Relaxed structures from a DFT study of B2H6 adsorbed on Si0.5Ge0.5(100)-(2×1), with one Cl on each dimer atom

They can include metastable forms and reference structures, such as a clean host or a free molecule. Learned potentials proposed many of the starting structures, and made any amorphous part.

A slab (B2Cl8Ge28H22Si28), relaxed in r2SCAN+rVV10 with the first 32 atoms held:
88
Lattice="11.0667 0 0 0 11.0667 0 0 0 32" pbc="T T F"
H 3.596 0.844 5.008
H 9.13 0.837 5.006
H 4.705 1.918 5.013
H 10.255 1.961 5.027
H 0.814 3.579 5.035
H 6.37 3.603 5.013
H 1.926 4.693 5.019
H 7.489 4.716 5.039
H 9.122 6.337 5.039
H 3.593 6.367 5
H 4.722 7.495 5.027
H 10.248 7.492 5.04
H 0.82 9.111 5.042
H 6.348 9.117 5.04
H 1.931 10.231 5.012
H 7.464 10.232 5.009
Ge 2.767 0 5.954
Ge 8.3 0 5.954
Si 0 2.767 5.954
Ge 5.533 2.767 5.954
Ge 2.767 5.533 5.954
Si 8.3 5.533 5.954
Si 0 8.3 5.954
Si 5.533 8.3 5.954
Si 1.383 1.383 7.337
Ge 6.917 1.383 7.337
Si 4.15 4.15 7.337
Ge 9.683 4.15 7.337
Si 1.383 6.917 7.337
Si 6.917 6.917 7.337
Ge 4.15 9.683 7.337
Ge 9.683 9.683 7.337
Si 2.725 2.804 8.668
Si 0.047 5.513 8.697
Ge 5.537 5.532 8.717
Ge 2.753 8.28 8.735
Si 8.258 8.301 8.682
Si 5.546 11.048 8.71
Ge 0.001 0.044 8.757
Ge 8.331 2.743 8.78
Ge 4.114 1.383 9.987
Ge 9.659 6.897 9.986
Si 1.366 4.125 10.12
Si 6.937 4.163 10.062
Si 1.401 9.702 10.059
Si 9.715 1.401 10.216
Ge 4.163 6.922 10.208
Ge 6.904 9.665 10.156
Ge 5.537 2.774 11.37
Si 8.28 5.54 11.375
Ge 11.054 8.321 11.362
Si 2.77 11.057 11.375
Si 0.034 2.766 11.566
Ge 2.729 5.49 11.589
Si 5.537 8.306 11.629
Ge 8.337 11.062 11.613
Si 1.435 1.296 12.825
Si 6.969 6.846 12.847
Si 4.104 9.768 12.846
Ge 6.833 1.415 12.929
Ge 4.218 4.097 12.935
Ge 9.653 4.228 12.864
Ge 1.294 6.962 12.913
Si 9.774 9.629 12.891
Si 5.014 0.443 14.13
Ge 3.269 2.181 14.115
Ge 7.76 3.325 14.135
Si 6.038 5.095 14.125
Si 10.55 6.036 14.147
Ge 8.815 7.78 14.082
Ge 2.246 8.878 14.086
Si 0.48 10.607 14.078
Cl 11.053 0.061 15.996
Cl 5.558 5.63 16.043
Cl 2.72 2.687 16.144
Cl 11.012 5.545 16.077
Cl 8.27 8.329 16.103
Cl 2.745 8.384 16.132
Cl 5.493 10.992 16.052
Cl 8.271 2.842 16.178
H 5.543 8.285 17.934
H 6.924 7.127 18.891
H 4.025 7.308 18.881
B 6.412 8.2 18.918
B 4.665 8.31 18.913
H 4.151 9.381 18.943
H 7.054 9.2 18.95
H 5.534 8.227 19.894

A slab (B2Cl8Ge28H22Si28), relaxed in r2SCAN+rVV10 with the first 32 atoms held:
88
Lattice="11.0667 0 0 0 11.0667 0 0 0 32" pbc="T T F"
H 3.596 0.844 5.008
H 9.13 0.837 5.006
H 4.705 1.918 5.013
H 10.255 1.961 5.027
H 0.814 3.579 5.035
H 6.37 3.603 5.013
H 1.926 4.693 5.019
H 7.489 4.716 5.039
H 9.122 6.337 5.039
H 3.593 6.367 5
H 4.722 7.495 5.027
H 10.248 7.492 5.04
H 0.82 9.111 5.042
H 6.348 9.117 5.04
H 1.931 10.231 5.012
H 7.464 10.232 5.009
Ge 2.767 0 5.954
Ge 8.3 0 5.954
Si 0 2.767 5.954
Ge 5.533 2.767 5.954
Ge 2.767 5.533 5.954
Si 8.3 5.533 5.954
Si 0 8.3 5.954
Si 5.533 8.3 5.954
Si 1.383 1.383 7.337
Ge 6.917 1.383 7.337
Si 4.15 4.15 7.337
Ge 9.683 4.15 7.337
Si 1.383 6.917 7.337
Si 6.917 6.917 7.337
Ge 4.15 9.683 7.337
Ge 9.683 9.683 7.337
Si 2.725 2.804 8.668
Si 0.047 5.514 8.697
Ge 5.537 5.533 8.717
Ge 2.753 8.281 8.736
Si 8.258 8.302 8.682
Si 5.546 11.048 8.709
Ge 0.001 0.043 8.757
Ge 8.331 2.743 8.78
Ge 4.114 1.382 9.987
Ge 9.66 6.898 9.986
Si 1.365 4.126 10.12
Si 6.937 4.163 10.06
Si 1.4 9.702 10.06
Si 9.715 1.399 10.216
Ge 4.164 6.922 10.208
Ge 6.904 9.665 10.156
Ge 5.538 2.773 11.367
Si 8.28 5.541 11.372
Ge 11.053 8.322 11.366
Si 2.769 11.056 11.376
Si 0.035 2.765 11.564
Ge 2.728 5.491 11.588
Si 5.537 8.308 11.629
Ge 8.338 11.06 11.614
Si 1.434 1.296 12.825
Si 6.969 6.847 12.844
Si 4.103 9.768 12.848
Ge 6.833 1.415 12.928
Ge 4.217 4.097 12.931
Ge 9.653 4.227 12.858
Ge 1.296 6.964 12.916
Si 9.772 9.628 12.897
Si 5.014 0.445 14.129
Ge 3.269 2.182 14.114
Ge 7.759 3.329 14.13
Si 6.036 5.096 14.116
Si 10.55 6.033 14.141
Ge 8.814 7.775 14.087
Ge 2.248 8.879 14.095
Si 0.48 10.608 14.08
Cl 11.047 0.07 15.994
Cl 5.557 5.626 16.035
Cl 5.502 10.998 16.047
Cl 2.719 2.688 16.142
Cl 11.006 5.535 16.072
Cl 8.265 8.284 16.118
Cl 2.755 8.393 16.139
Cl 8.266 2.878 16.184
H 8.262 5.605 18.028
H 6.788 4.601 19.015
H 9.695 4.559 19.032
B 7.381 5.63 19.003
B 9.132 5.606 19.014
H 9.725 6.636 19.004
H 6.819 6.678 18.985
H 8.251 5.632 19.988

A slab (B2Cl8Ge28H22Si28), relaxed in r2SCAN+rVV10 with the first 32 atoms held:
88
Lattice="11.0667 0 0 0 11.0667 0 0 0 32" pbc="T T F"
H 3.596 0.844 5.008
H 9.13 0.837 5.006
H 4.705 1.918 5.013
H 10.255 1.961 5.027
H 0.814 3.579 5.035
H 6.37 3.603 5.013
H 1.926 4.693 5.019
H 7.489 4.716 5.039
H 9.122 6.337 5.039
H 3.593 6.367 5
H 4.722 7.495 5.027
H 10.248 7.492 5.04
H 0.82 9.111 5.042
H 6.348 9.117 5.04
H 1.931 10.231 5.012
H 7.464 10.232 5.009
Ge 2.767 0 5.954
Ge 8.3 0 5.954
Si 0 2.767 5.954
Ge 5.533 2.767 5.954
Ge 2.767 5.533 5.954
Si 8.3 5.533 5.954
Si 0 8.3 5.954
Si 5.533 8.3 5.954
Si 1.383 1.383 7.337
Ge 6.917 1.383 7.337
Si 4.15 4.15 7.337
Ge 9.683 4.15 7.337
Si 1.383 6.917 7.337
Si 6.917 6.917 7.337
Ge 4.15 9.683 7.337
Ge 9.683 9.683 7.337
Si 2.725 2.805 8.667
Si 0.047 5.513 8.697
Ge 5.536 5.533 8.717
Ge 2.753 8.28 8.735
Si 8.258 8.301 8.681
Si 5.546 11.048 8.71
Ge 0.002 0.043 8.757
Ge 8.331 2.743 8.779
Ge 4.114 1.383 9.987
Ge 9.661 6.898 9.986
Si 1.367 4.126 10.12
Si 6.937 4.163 10.06
Si 1.401 9.702 10.06
Si 9.715 1.401 10.215
Ge 4.163 6.923 10.208
Ge 6.904 9.664 10.155
Ge 5.536 2.775 11.367
Si 8.28 5.541 11.371
Ge 11.055 8.321 11.366
Si 2.769 11.056 11.376
Si 0.036 2.766 11.564
Ge 2.729 5.492 11.591
Si 5.536 8.307 11.628
Ge 8.338 11.061 11.611
Si 1.435 1.296 12.825
Si 6.968 6.846 12.843
Si 4.104 9.768 12.848
Ge 6.832 1.414 12.923
Ge 4.219 4.099 12.936
Ge 9.656 4.23 12.857
Ge 1.296 6.964 12.92
Si 9.774 9.631 12.892
Si 5.016 0.446 14.129
Ge 3.27 2.182 14.113
Ge 7.764 3.324 14.122
Si 6.043 5.093 14.123
Si 10.546 6.037 14.146
Ge 8.812 7.781 14.079
Ge 2.249 8.879 14.094
Si 0.481 10.608 14.081
Cl 11.048 0.066 15.996
Cl 5.583 5.618 16.048
Cl 5.503 11.002 16.048
Cl 2.716 2.69 16.14
Cl 10.986 5.546 16.083
Cl 8.254 8.316 16.101
Cl 2.76 8.389 16.137
Cl 8.282 2.85 16.167
H 8.31 5.655 18.047
H 7.268 4.213 19.048
H 9.346 4.199 19.027
B 8.31 4.784 19.032
B 8.325 6.536 19.024
H 7.29 7.121 19.031
H 9.368 7.106 19.016
H 8.326 5.664 20.008
